Relaxed structures: Tc3Ti on amorphous Al2O3

The learned potential PET-MAD made the oxide and the electrode by melting and quenching. DFT then relaxed the atoms toward forces of 0.1 eV/Å.

A periodic stack of oxide and electrode (Al58O87Tc60Ti20), relaxed in r2SCAN:
225
Lattice="10.5 0 0 0 10.5 0 0 0 25.8273" pbc="T T T"
Al 9.936 3.338 0.352
O 2.094 5.686 0.578
Al 0.451 6.329 0.576
O 6.906 5.619 0.694
O 4.561 1.464 0.754
O 6.961 0.117 1.1
O 9.185 1.838 1.105
O 1.14 3.131 1.132
O 2.912 9.547 1.147
Al 5.21 10.277 1.094
Al 10.028 0.23 1.199
O 4.216 4.462 1.203
O 9.912 4.991 1.237
O 6.542 3.053 1.253
Al 7.465 8.876 1.458
Al 7.521 1.674 1.708
O 0.547 7.746 1.685
O 5.674 8.548 1.676
Al 4.755 2.892 1.891
O 0.989 0.743 2.044
Al 3.071 5.446 2.131
O 9.084 9.542 2.102
Al 2.058 8.429 2.27
Al 7.03 5.897 2.413
Al 2.875 0.381 2.463
O 7.941 7.432 2.511
O 3.217 7.184 2.571
O 3.082 2.171 2.692
O 4.655 0.087 2.848
Al 1.218 2.42 2.763
Al 9.629 7.979 2.876
Al 9.611 4.754 3.008
Al 4.858 7.721 3.006
O 5.477 6.091 3.248
O 7.871 4.58 3.252
O 7.465 1.774 3.439
O 10.403 3.34 3.648
O 3.004 4.618 3.648
O 10.047 6.315 3.587
O 2.133 9.64 3.56
O 5.15 3.214 3.692
Al 6.903 3.412 4.291
O 10.429 8.614 4.405
Al 3.373 2.599 4.531
O 4.937 8.549 4.549
Al 5.136 10.338 4.548
O 1.628 1.85 4.55
Al 4.573 4.998 4.565
Al 0.83 10.172 4.724
O 9.843 0.772 4.846
Al 8.076 1.02 4.946
Al 10.494 7.002 5.135
O 4.015 1.033 5.27
Al 0.101 2.431 5.333
O 6.708 0 5.367
O 6.153 4.68 5.401
O 7.896 2.686 5.633
O 3.884 6.307 5.683
O 1.081 5.854 5.801
O 3.472 3.755 5.958
O 9.168 6.781 6.224
Al 4.711 7.794 6.193
O 1.74 9.986 6.24
Al 2.604 5.329 6.564
Al 3.282 0.386 6.79
O 6.242 7.111 6.839
O 4.54 9.464 6.894
Al 6.409 5.267 7.029
Ti 10.117 5.224 7.194
Ti 6.49 10.352 7.526
Ti 7.761 2.758 7.568
Ti 8.12 7.479 7.652
Tc 0.707 2.413 7.938
Ti 1.153 9.503 8.05
Tc 9.333 0.744 8.061
Tc 3.563 3.195 8.085
Tc 1.249 4.763 8.841
Tc 2.507 7.194 8.842
Ti 4.02 9.299 8.944
Tc 5.241 1.361 8.996
Tc 8.186 5.183 8.992
Tc 5.944 3.853 9.148
Tc 5.637 6.997 9.061
Tc 2.673 0.984 9.283
Tc 10.408 6.949 9.331
Tc 9.204 9.264 9.333
Tc 9.664 3.188 9.549
Tc 3.74 5.19 9.552
Tc 6.545 9.238 9.784
Ti 7.744 1.384 10.026
Ti 0.141 0.743 10.42
Ti 1.83 3.249 10.644
Tc 7.933 7.05 10.564
Tc 1.555 9.011 10.587
Tc 4.694 2.861 11.23
Tc 1.628 6.398 11.218
Tc 4.052 7.701 11.212
Tc 7.52 4.035 11.269
Tc 5.664 5.747 11.316
Tc 5.429 0.284 11.447
Tc 9.814 5.293 11.389
Tc 2.928 0.185 11.764
Ti 9.81 8.149 11.855
Tc 8.417 10.355 12.008
Tc 9.712 2.507 12.177
Ti 6.536 8.274 12.258
Ti 3.37 4.873 12.367
Tc 7.061 1.987 12.616
Tc 1.939 2.279 12.832
Tc 1.988 8.249 13.061
Tc 7.6 6.229 13.222
Tc 0.887 4.473 13.319
Ti 0.324 10.495 13.315
Tc 5.869 4.104 13.447
Ti 4.319 9.194 13.474
Ti 4.393 1.623 13.682
Tc 4.709 6.462 13.877
Tc 10.124 6.725 13.893
Tc 8.824 4.127 13.989
Tc 6.514 10.366 14.086
Tc 8.599 8.825 14.256
Tc 8.622 1.245 14.515
Tc 2.418 0.143 14.788
Tc 2.094 6.082 14.882
Ti 3.65 3.918 15.029
Ti 0.571 2.629 15.108
Tc 6.348 7.838 15.088
Tc 6.283 2.368 15.309
Tc 0.774 8.461 15.347
Tc 6.499 5.016 15.697
Tc 3.31 8.223 15.652
Tc 4.962 10.252 15.925
Tc 9.949 0.111 16.105
Tc 8.558 3.375 16.235
Ti 10.203 5.602 16.176
Tc 3.976 1.844 16.506
Tc 4.35 6.105 16.64
Tc 9.068 7.878 16.619
Tc 1.564 1.237 16.978
Tc 2.255 4.344 17.04
Ti 7.46 9.809 16.959
Tc 1.49 7.081 17.307
Tc 7.114 6.604 17.37
Tc 0.125 3.452 17.584
Tc 5.263 8.202 17.563
Tc 2.58 9.641 17.589
Ti 5.06 3.791 17.759
Tc 0.275 9.495 18.169
O 3.308 3.788 18.953
Al 8.877 4.845 19.037
O 6.798 9.601 18.957
O 4.041 9.145 19.094
Al 2.21 2.366 19.155
Al 2.76 5.492 19.329
O 7.617 6.172 19.441
Al 7.983 8.159 19.36
O 6.016 3.841 19.549
O 0.59 3.071 19.643
O 1.928 7.105 19.618
O 8.507 3.18 19.752
O 9.718 8.35 19.755
Al 5.925 5.588 19.883
Al 5.358 10.139 19.913
O 0.192 0.442 20
Al 9.688 1.878 20.303
O 10.024 5.515 20.295
O 4.22 6.125 20.269
O 5.452 1.376 20.418
Al 6.977 2.465 20.385
Al 0.296 7.127 20.373
Al 3.454 8.148 20.536
O 8.167 0.934 20.813
O 2.654 1.651 20.798
O 2.025 4.866 21.015
O 2.17 9.289 21.047
Al 1.457 0.364 21.185
Al 0.405 4.182 21.171
O 7.46 8.418 21.152
O 4.825 9.329 21.426
Al 4.199 2.064 21.567
O 6.329 5.75 21.675
Al 8.043 9.972 21.822
O 10.295 2.595 21.865
O 4.409 3.807 22.035
Al 3.38 5.401 21.953
O 3.187 7.32 22.139
O 7.011 2.986 22.156
O 0.443 7.399 22.18
Al 6.911 7.256 22.365
Al 1.705 8.598 22.608
Al 5.988 4.327 22.705
O 6.773 0.057 22.947
O 10.253 4.761 22.874
O 0.994 10.403 22.866
O 4.361 1.104 23.05
Al 5.176 9.877 23.136
O 9.095 9.427 23.15
Al 9.96 6.391 23.263
Al 7.137 1.709 23.415
O 8.305 6.983 23.4
Al 9.663 3.168 23.486
O 5.633 7.878 23.498
O 8.853 1.532 23.688
O 3.293 5.576 23.717
Al 10.065 0.252 23.838
Al 3.884 7.267 23.874
O 2.589 8.546 24.181
O 6.204 5.109 24.262
O 6.08 2.513 24.559
Al 8.975 8.373 24.619
O 0.374 2.732 24.691
Al 4.367 1.78 24.786
O 3.366 3.316 24.921
O 10.293 7.053 24.91
O 8.61 3.783 24.984
O 4.747 10.004 24.996
O 2.491 0.974 25.059
Al 6.286 6.758 25.268
Al 2.975 9.856 25.256
Al 3.596 5.067 25.407
O 10.021 9.941 25.42
Al 1.901 2.539 25.469
O 4.503 6.74 25.497
Al 6.909 4.006 25.565
O 7.553 8.139 25.633

A periodic stack of oxide and electrode (Al58O87Tc60Ti20), relaxed in r2SCAN:
225
Lattice="10.5 0 0 0 10.5 0 0 0 27.6157" pbc="T T T"
Al 0.152 0.065 0.335
O 6.024 3.271 0.337
O 8.754 4.363 0.313
Al 2.582 5.564 0.285
O 6.092 5.766 0.522
O 3.846 1.129 0.609
Al 5.622 1.563 0.561
O 2.942 3.894 0.715
O 1.594 9.468 0.733
Al 3.38 9.892 0.804
Al 2.466 2.294 0.908
Al 0.847 7.595 1.116
Al 7.245 4.552 1.222
Al 5.412 7.352 1.163
O 9.522 7.945 1.21
O 0.89 5.77 1.268
O 3.728 6.556 1.467
O 4.781 9.162 1.637
O 0.113 3.145 1.652
Al 10.02 4.753 1.765
O 10.113 0.393 1.977
O 8.356 5.827 2.126
O 6.124 1.074 2.203
Al 0.396 1.845 2.67
O 2.195 1.946 2.656
O 6.381 7.418 2.656
Al 8.258 7.594 2.659
O 7.923 9.378 2.737
Al 6.146 9.805 2.726
O 1.524 7.734 2.827
O 7.261 3.738 2.854
Al 2.889 6.498 3.03
Al 9.125 0.013 3.543
Al 6.531 2.27 3.558
O 2.426 4.908 3.646
O 9.916 4.754 3.743
Al 2.873 3.139 3.845
Al 8.106 5.161 3.788
O 4.576 2.555 4.123
O 7.766 1.039 4.202
O 10.293 1.324 4.194
O 3.984 7.128 4.298
Al 5.755 7.341 4.343
O 5.583 9.318 4.307
O 8.441 6.918 4.38
Al 0.933 8.387 4.366
O 6.375 5.567 4.688
O 9.946 9.246 4.707
Al 0.86 4.944 4.793
O 1.518 3.222 5.076
O 2.219 9.294 5.146
O 1.352 6.851 5.273
O 6.705 2.872 5.394
Al 0.263 2.118 5.647
Al 3.125 7.808 5.691
Al 4.994 2.088 5.856
Al 7.832 1.47 5.974
Al 6.245 4.457 6.067
Al 7.856 6.848 6.083
O 6.348 7.798 6.063
Al 5.698 9.508 6.054
O 9.219 2.743 6.263
O 6.109 0.701 6.37
O 3.517 1.337 6.434
O 0.152 5.085 6.518
Al 9.839 9.318 6.636
Al 2.512 10.358 6.645
O 0.988 0.918 6.671
O 4.076 9.08 6.708
O 8.69 0.15 6.815
O 4.796 3.696 6.796
O 7.782 5.135 6.777
O 3.164 6.663 7.045
O 8.888 7.815 7.064
Al 1.183 6.449 7.186
Al 9.32 4.154 7.432
Ti 3.3 2.664 7.992
Ti 3.586 8.133 8.508
Ti 0.722 1.102 8.582
Tc 3.487 5.236 8.562
Tc 1.058 8.836 8.684
Tc 8.971 0.398 8.935
Ti 9.22 7.809 8.995
Tc 6.041 7.682 9.146
Tc 4.956 0.591 9.303
Tc 1.349 3.837 9.337
Ti 6.701 4.329 9.613
Tc 1.394 6.683 9.713
Tc 9.317 2.786 9.848
Tc 2.681 0.012 9.928
Tc 4.001 2.882 10.255
Tc 9.735 5.351 10.318
Tc 7.678 9.486 10.372
Ti 4.593 6.178 10.457
Ti 6.779 1.542 10.684
Tc 7.55 6.469 10.672
Ti 4.986 9.118 10.906
Ti 0.062 9.814 10.854
Tc 1.583 1.882 11.096
Ti 2.377 4.826 11.313
Tc 2.656 7.887 11.65
Tc 7.802 3.737 11.787
Tc 9.101 1.144 11.986
Tc 0.081 3.702 12.034
Tc 5.2 3.819 12.117
Tc 8.959 7.968 12.098
Tc 0.608 6.724 12.293
Ti 4.522 1.017 12.402
Tc 6.963 9.856 12.741
Tc 2.171 10.096 12.808
Ti 6.358 6.968 12.979
Tc 2.84 2.893 13.19
Tc 3.972 5.934 13.161
Ti 8.957 5.602 13.3
Tc 6.784 1.803 13.443
Tc 4.356 8.874 13.468
Tc 10.47 9.198 13.573
Ti 0.525 1.598 13.734
Tc 8.954 3.07 14.088
Ti 1.248 4.664 14.095
Ti 6.41 4.457 14.31
Tc 2.226 7.338 14.585
Tc 7.99 8.175 14.59
Tc 8.75 0.361 14.732
Tc 3.176 0.753 14.87
Tc 4.868 2.571 14.96
Tc 10.284 6.992 15.15
Ti 6.108 10.116 15.188
Tc 3.654 4.817 15.374
Tc 5.24 6.923 15.374
Ti 0.995 10.124 15.656
Tc 7.706 5.848 15.839
Tc 3.533 9.042 15.935
Tc 7.421 2.365 16.107
Tc 1.771 2.579 16.085
Tc 9.822 4.283 16.097
Tc 9.982 1.718 16.521
Tc 1.54 5.472 16.583
Tc 9.481 9.142 16.599
Tc 4.824 1.069 17.138
Tc 5.682 4.357 17.07
Tc 1.437 8 17.194
Tc 7.424 8.039 17.194
Tc 7.468 0.262 17.324
Tc 4.154 6.412 17.599
Tc 5.296 9.089 17.628
Tc 2.451 0.43 17.741
Tc 3.245 3.666 17.862
Ti 9.647 6.49 17.851
Tc 8.241 4.334 17.991
Tc 6.521 2.507 18.468
Tc 6.615 6.301 18.601
Ti 0.569 3.624 18.706
Tc 3.13 8.8 18.693
Tc 1.888 5.893 18.855
Tc 4.01 2.019 19.244
Al 4.872 4.528 19.771
O 0.348 2.199 20.158
O 0.792 4.717 20.462
O 6.348 7.034 20.546
O 3.24 8.251 20.609
Al 10.108 0.799 20.94
O 0.335 9.622 21.021
O 4.655 2.953 21.093
Al 4.699 7.337 21.143
O 4.169 5.534 21.173
O 8.62 0.025 21.443
O 9.27 7.089 21.35
Al 1.777 8.724 21.439
Al 0.13 5.986 21.498
Al 0.444 3.222 21.72
Al 7.515 6.812 21.864
Al 9.253 8.915 21.933
O 1.416 7.079 22.111
Al 3.552 4.158 22.174
O 6.354 0.526 22.315
O 9.796 1.933 22.4
O 2.109 3.005 22.373
O 4.99 8.498 22.472
Al 5.382 1.952 22.657
O 10.357 4.683 22.723
O 7.69 8.368 22.685
Al 8.049 1.232 22.8
O 7.036 5.529 22.849
O 2.242 9.606 22.9
O 7.011 2.704 23.235
Al 6.526 9.525 23.264
O 4.033 0.78 23.443
O 4.382 3.244 23.487
O 10.119 9.044 23.533
O 3.039 5.261 23.631
Al 3.945 9.393 23.597
Al 2.11 6.705 23.718
Al 2.845 2.044 23.754
Al 7.027 4.305 24.036
Al 0.968 10.083 24.023
O 7.891 0.166 24.32
O 1.292 1.235 24.447
Al 10.175 4.941 24.439
O 0.532 6.506 24.577
O 3.084 7.924 24.557
O 5.473 9.379 24.72
Al 3.906 4.342 24.922
O 8.533 4.551 24.984
Al 10.168 8.02 24.999
O 5.733 4.386 25.323
O 2.841 2.927 25.364
O 0.985 9.175 25.586
O 0.301 3.863 25.737
Al 1.233 2.367 25.842
Al 8.052 0.592 26.023
O 8.902 7.537 25.987
Al 2.467 8.346 26.158
O 8.946 1.992 26.268
Al 9.116 3.651 26.418
Al 5.603 9.431 26.446
O 3.75 5.337 26.46
O 3.856 9.223 26.831
O 6.377 0.516 26.883
Al 5.303 4.659 27.032
O 9.119 10.023 27.084
O 1.853 7.141 27.228
O 1.222 1.479 27.39
Al 8.454 8.364 27.404
O 6.601 8.339 27.503

A periodic stack of oxide and electrode (Al58O87Tc60Ti20), relaxed in r2SCAN:
225
Lattice="10.5 0 0 0 10.5 0 0 0 27.1411" pbc="T T T"
O 4.772 2.431 0.076
O 6.956 4.062 0.118
O 10.324 7.504 0.225
Al 5.266 4.13 0.356
Al 5.941 8.661 0.378
O 5.982 10.388 0.358
O 0.486 1.739 0.722
Al 2.54 5.476 0.808
O 7.676 8.263 0.819
Al 0.699 3.522 0.884
O 4.301 8.394 1.105
Al 5.794 1.359 1.175
Al 7.978 3.638 1.431
O 0.829 9.572 1.382
O 2.349 3.795 1.559
O 9.717 3.982 1.744
O 7.439 1.916 1.847
O 1.749 6.569 1.982
Al 0.439 7.854 1.996
Al 0.873 0.675 2.144
O 4.912 4.23 2.123
O 4.793 1.58 2.647
Al 3.538 3.005 2.634
O 9.375 7.004 2.64
O 6.072 7.101 2.555
Al 7.761 7.849 2.645
O 7.634 4.849 2.668
Al 4.462 7.912 2.784
O 2.353 1.247 2.868
Al 5.981 5.34 2.975
Al 8.151 0.819 3.067
O 9.929 0.823 3.147
Al 9.423 5.239 3.223
O 7.609 9.62 3.181
Al 3.772 0.507 3.629
O 3.677 6.625 3.716
Al 1.853 6.421 3.83
O 0.655 5.024 3.9
O 0.999 8.031 3.865
O 4.316 9.323 3.901
O 3.182 3.613 4.268
O 5.794 5.308 4.697
O 7.612 7.548 4.67
O 8.036 1.291 4.801
O 8.687 5.029 4.941
Al 10.008 0.944 4.971
Al 7.688 9.276 4.984
O 10.454 2.705 5.135
Al 1.44 3.882 5.128
O 3.782 1.105 5.287
Al 0.404 8.852 5.318
O 9.347 9.689 5.336
O 1.093 0.046 5.369
Al 4.194 5.968 5.418
Al 7.266 5.998 5.438
O 2.296 5.896 5.603
Al 4.719 9.079 5.739
Al 3.95 2.903 5.79
O 6.295 9.963 5.849
Al 9.384 3.826 6.01
O 5.014 7.392 6.112
Al 7.056 1.47 6.346
O 5.684 2.647 6.321
Al 2.5 0.468 6.406
O 2.253 2.889 6.405
O 0.275 7.644 6.604
O 3.238 9.36 6.628
O 4.272 4.615 6.678
O 8.252 2.858 6.931
O 0.181 4.721 6.868
O 7.004 5.511 7.138
Al 1.306 6.236 7.084
Al 5.848 4.091 7.48
Tc 6.048 7.536 8.088
Tc 2.114 2.299 8.33
Ti 9.669 7.825 8.306
Tc 6.705 10.082 8.306
Tc 0.936 0.111 8.536
Tc 2.872 8.711 8.698
Ti 8.512 2.197 8.765
Tc 3.519 4.755 8.752
Ti 0.122 4.482 8.933
Ti 4.556 1.742 8.981
Tc 8.975 10.242 9.094
Ti 7.493 5.56 9.164
Tc 1.886 6.338 9.631
Ti 4.853 6.705 9.835
Ti 4.805 9.496 10.094
Tc 6.747 1.038 10.245
Tc 0.392 8.675 10.184
Tc 0.296 1.88 10.252
Tc 5.638 3.836 10.272
Tc 2.489 0.345 10.439
Tc 2.82 3.249 10.539
Tc 9.474 6.327 10.504
Ti 7.488 8.23 10.471
Tc 8.596 3.629 10.747
Tc 0.754 4.332 11.367
Tc 2.735 8.298 11.39
Tc 8.833 0.121 11.56
Tc 4.577 1.453 11.671
Ti 3.511 5.595 11.911
Ti 6.616 5.479 12.011
Tc 0.957 6.852 12.293
Tc 0.685 10.293 12.263
Tc 5.153 7.887 12.37
Ti 7.017 2.447 12.502
Tc 9.367 8.297 12.529
Tc 6.395 10.044 12.52
Ti 1.915 1.885 12.715
Tc 9.767 2.227 12.739
Ti 9.357 5.148 13.039
Tc 4.477 3.592 13.066
Tc 3.552 10.016 13.072
Tc 1.868 4.319 13.514
Tc 7.392 7.59 13.638
Tc 3.123 7.489 14.135
Tc 0.963 8.741 14.314
Ti 8.404 10.439 14.34
Tc 5.318 1.138 14.371
Tc 5.487 6.283 14.511
Tc 8.19 2.628 14.669
Tc 0.578 0.694 14.836
Tc 0.611 5.975 14.801
Tc 2.983 2.14 14.992
Tc 5.856 3.604 15.125
Tc 7.951 5.3 15.138
Ti 0.192 3.225 15.221
Ti 3.542 5.152 15.32
Ti 5.82 9.201 15.291
Ti 9.367 7.703 15.391
Tc 2.998 9.975 15.461
Ti 6.692 1.252 16.7
Tc 9.467 1.302 16.722
Tc 7.048 7.359 16.669
Tc 4.17 7.758 16.66
Ti 1.614 7.026 16.782
Tc 1.701 4.193 16.895
Tc 0.465 9.489 16.942
Tc 4.139 2.858 17.066
Tc 1.694 1.447 17.189
Tc 8.096 3.609 17.155
Tc 5.707 5.273 17.211
Tc 9.79 5.558 17.161
Tc 8.264 9.671 17.171
Tc 4.228 0.268 17.456
Tc 9.486 7.647 18.126
Tc 2.605 9.16 18.13
Tc 10.393 3.049 18.192
Tc 3.363 5.318 18.165
Tc 6.133 9.537 18.29
Tc 6.16 3.152 18.423
Tc 5.259 7.226 18.712
Al 8.602 4.75 19.481
O 9.628 3.401 20.103
O 1.855 8.304 20.053
O 2.553 5.235 20.156
O 6.243 2.773 20.365
Al 2.926 6.939 20.407
O 6.023 10.182 20.365
O 4.594 7.633 20.739
O 1.438 2.493 20.938
O 8.029 5.756 20.903
Al 9.179 7.165 20.86
Al 6.756 1.183 20.954
O 0.249 0.223 21.119
O 3.207 10.368 21.143
Al 10.167 2.088 21.21
Al 4.735 9.366 21.236
Al 1.58 9.582 21.182
O 8.468 1.15 21.323
Al 2.375 3.962 21.319
O 8.515 8.653 21.38
O 3.788 2.873 21.491
Al 2.749 1.482 21.666
Al 9.205 10.123 21.823
O 5.201 5.203 21.885
Al 5.442 3.329 21.96
Al 6.928 5.431 22.24
O 2.762 6.801 22.237
O 10.15 6.715 22.388
O 5.842 1.41 22.463
O 7.23 3.738 22.63
Al 4.584 6.785 22.715
O 1.295 8.994 22.846
O 4.786 8.802 22.94
O 10.133 2.675 22.959
Al 1.269 7.244 23.018
O 2.087 4.066 23.125
O 1.992 1.095 23.23
O 6.546 6.784 23.319
O 9.509 10.231 23.587
Al 8.587 3.232 23.658
O 5.009 3.418 23.918
Al 1.242 2.569 24.003
Al 0.816 10.347 24.014
Al 5.942 1.954 24.114
Al 9.553 6.309 24.071
Al 3.499 4.246 24.25
O 8.957 4.762 24.375
O 3.997 6.005 24.376
Al 5.024 9.702 24.445
O 7.694 1.825 24.566
O 0.727 6.627 24.603
Al 6.98 7.705 24.729
O 6.854 9.526 24.657
Al 8.34 0.147 24.854
O 4.765 0.881 24.916
O 0.427 1.393 25.123
O 8.668 7.504 25.166
O 2.689 2.977 25.287
O 3.963 8.758 25.467
O 1.146 9.456 25.574
Al 4.162 6.91 25.925
Al 3.606 1.652 26.083
O 5.918 7.417 26.13
Al 0.874 6.6 26.322
O 9.198 10.155 26.358
Al 0.543 0.402 26.593
Al 2.641 9.14 26.579
O 2.478 7.235 26.686
Al 8.976 8.419 26.761
O 2.646 0.417 26.868
O 1.074 4.957 26.947
O 4.104 5.377 27.013

A periodic stack of oxide and electrode (Al58O87Tc60Ti20), relaxed in r2SCAN:
225
Lattice="10.5 0 0 0 10.5 0 0 0 27.9086" pbc="T T T"
O 4.603 2.83 0.088
O 7.909 9.776 0.09
Al 3.761 1.278 0.246
O 5.682 7.548 0.443
Al 9.428 5.381 0.489
Al 2.199 5.842 0.614
Al 9.79 9.744 0.64
O 5.004 10.4 0.58
Al 6.15 3.303 0.741
O 8.814 3.661 0.719
Al 4.24 8.678 0.822
O 1.149 9.67 0.81
O 9.863 0.957 1.038
O 7.071 1.818 1.047
O 8.227 6.454 0.968
Al 6.679 0.083 1.055
O 0.532 5.32 1.186
O 2.973 7.289 1.366
Al 1.251 0.992 1.533
Al 6.652 6.475 1.575
O 5.805 4.834 1.692
Al 8.82 2.182 1.757
O 3.215 1.404 2.087
O 9.597 8.777 2.094
O 2.706 4.757 2.223
O 0.662 2.575 2.517
Al 1.004 4.327 2.644
O 4.184 9.05 2.631
O 6.943 9.796 2.672
Al 4.353 4.853 2.817
Al 3.228 7.626 3.052
O 7.063 7.189 3.189
Al 8.196 8.572 3.159
O 0.972 0.16 3.269
O 8.275 2.11 3.367
Al 0.372 9.005 3.367
O 4.503 6.468 3.488
Al 3.934 2 3.604
Al 5.422 9.73 3.708
O 5.363 0.973 4.032
O 4.788 3.579 3.953
O 1.73 7.934 3.963
Al 0.939 1.733 4.099
O 0.179 4.695 4.103
O 9.471 8.545 4.438
Al 7.163 1.467 4.516
Al 5.875 7.002 4.529
O 2.504 2.482 4.616
O 5.463 8.598 5
O 7.899 0.144 5.37
O 2.649 5.64 5.368
O 6.216 5.587 5.464
O 0.12 1.456 5.581
Al 1.814 7.106 5.633
Al 5.609 3.911 5.711
O 6.886 2.672 5.764
Al 2.622 3.959 5.801
Al 10.311 4.929 5.776
O 0.135 6.692 6.101
Al 9.437 8.014 6.129
Al 9.307 0.472 6.263
O 7.824 7.481 6.469
O 4.125 3.637 6.637
O 1.01 3.807 6.586
O 8.739 4.652 6.567
O 2.38 8.378 6.752
O 10.153 9.481 6.859
Al 7.316 5.81 6.956
Al 0.55 2.221 7.273
Al 7.867 3.147 7.27
O 9.182 1.875 7.455
O 6.442 4.278 7.525
O 1.576 0.773 7.68
Al 1.307 9.476 7.734
Tc 6.531 8.353 8.071
Ti 3.794 8.059 8.216
Tc 4.673 4.111 8.642
Tc 6.024 6.556 9.37
Tc 8.735 6.847 9.438
Ti 1.685 1.122 9.585
Tc 1.657 3.889 9.629
Tc 3.444 5.953 9.586
Tc 0.963 6.733 9.577
Tc 4.891 10.078 9.564
Tc 9.642 2.422 9.685
Tc 7.276 1.303 9.759
Tc 10.205 9.133 9.82
Tc 4.896 2.184 9.923
Tc 7.127 4.033 10.22
Tc 7.511 8.899 10.24
Tc 2.44 8.748 10.263
Tc 9.868 4.768 10.501
Tc 4.923 8.103 11.122
Ti 9.239 0.439 11.384
Tc 3.161 3.53 11.352
Tc 5.217 5.275 11.5
Ti 7.706 6.34 11.649
Ti 6.321 0.278 11.692
Ti 3.589 0.469 11.764
Ti 2.088 6.365 11.76
Tc 9.869 7.875 11.845
Ti 0.705 2.687 11.971
Tc 8.341 2.823 12.091
Ti 1.188 9.656 12.206
Tc 5.659 2.585 12.346
Tc 10.074 5.174 12.891
Tc 7.493 8.826 12.873
Tc 3.46 8.307 13.13
Tc 1.914 4.343 13.722
Tc 4.436 4.659 13.718
Tc 5.754 7.153 13.721
Tc 3.072 1.962 13.762
Tc 10.458 1.183 13.885
Ti 7.1 4.411 13.869
Tc 0.901 7.429 13.924
Tc 5.255 10.219 13.945
Ti 7.541 1.242 14.05
Tc 9.651 9.418 14.087
Tc 8.582 6.714 14.254
Tc 2.267 10.265 14.491
Tc 9.467 3.467 14.568
Tc 3.198 6.442 14.927
Tc 5.333 2.456 15.032
Tc 0.591 5.502 15.599
Tc 7.347 8.752 15.611
Tc 1.183 2.665 15.653
Tc 6.007 6.068 15.938
Ti 4.622 8.653 15.86
Ti 9.184 1.095 16.201
Ti 3.476 4 16.183
Tc 7.333 3.298 16.267
Ti 9.899 7.975 16.347
Tc 1.999 8.277 16.289
Ti 3.554 0.795 16.414
Tc 8.594 5.502 16.359
Tc 6.464 0.506 16.474
Tc 0.986 0.132 16.945
Tc 9.925 3.459 17.364
Tc 4.21 6.439 17.566
Ti 1.44 5.838 17.708
Tc 5.154 2.681 17.867
Tc 6.126 8.603 17.944
Tc 8.679 9.827 17.861
Tc 2.041 2.537 18.007
Tc 8.118 7.134 18.071
Ti 3.187 8.822 18.43
Tc 7.67 1.939 18.479
Ti 6.718 4.881 18.537
Tc 4.918 0.413 18.706
Tc 10.18 1.558 18.796
Ti 0.362 8.992 18.822
Tc 3.86 4.414 18.853
Tc 2.537 0.452 19.299
O 8.301 5.559 19.624
Tc 7.291 0.059 19.711
Al 9.429 4.086 20.054
Al 9.508 6.842 20.313
O 2.395 3.939 20.401
O 0.249 8.208 20.609
O 0.095 5.39 20.705
O 10.448 2.421 20.851
Al 1.683 2.568 21.274
Al 4.831 4.947 21.277
O 2.208 0.879 21.363
O 6.386 5.797 21.5
O 8.355 0.259 21.56
O 8.342 3.577 21.595
Al 1.748 5.208 21.584
O 8.457 7.594 21.583
Al 8.996 1.907 21.745
O 3.464 5.874 22.033
Al 1.042 8.379 22.134
O 2.697 8.916 22.336
Al 8.745 9.21 22.298
Al 7.171 4.536 22.483
Al 6.962 7.134 22.55
Al 3.282 0.216 22.605
O 5.606 3.709 22.644
O 1.585 3.701 22.729
O 1.243 6.686 22.697
O 5.285 7.665 23.034
Al 3.527 7.406 23.055
O 10.356 9.273 23.133
O 3.541 1.913 23.296
O 7.389 8.844 23.363
O 9.404 1.844 23.486
O 7.625 5.809 23.72
Al 5.149 2.475 23.878
O 4.348 10.067 23.885
Al 5.79 9.087 23.969
Al 2.622 3.413 24.228
Al 0.743 5.978 24.239
O 6.572 1.54 24.308
O 9.986 4.748 24.313
Al 10.218 3.03 24.565
Al 8.211 1.229 24.713
O 2.211 5.174 24.801
O 10.138 7.278 24.836
O 3.15 7.73 24.802
Al 10.351 9.123 24.969
O 1.32 2.411 25.107
O 4.244 3.439 25.111
Al 8.745 6.121 25.134
O 8.774 10.1 25.243
Al 3.82 9.485 25.635
O 5.577 8.867 25.729
O 1.333 9.903 25.678
O 8.928 2.492 25.799
O 4.915 6.003 26.026
Al 3.04 6.29 25.982
O 7.644 7.358 26.05
O 3.62 0.698 26.25
Al 1.906 1.084 26.171
Al 5.923 7.306 26.549
Al 8.281 8.927 26.54
O 9.096 5.176 26.634
Al 4.666 4.213 26.664
Al 8.265 3.654 26.908
O 6.55 3.962 27.022
O 1.621 6.894 27.036
O 10.018 8.766 26.991
O 3.311 8.812 27.219
O 3.187 4.991 27.34
Al 1.494 8.661 27.288
O 1.924 1.547 27.857
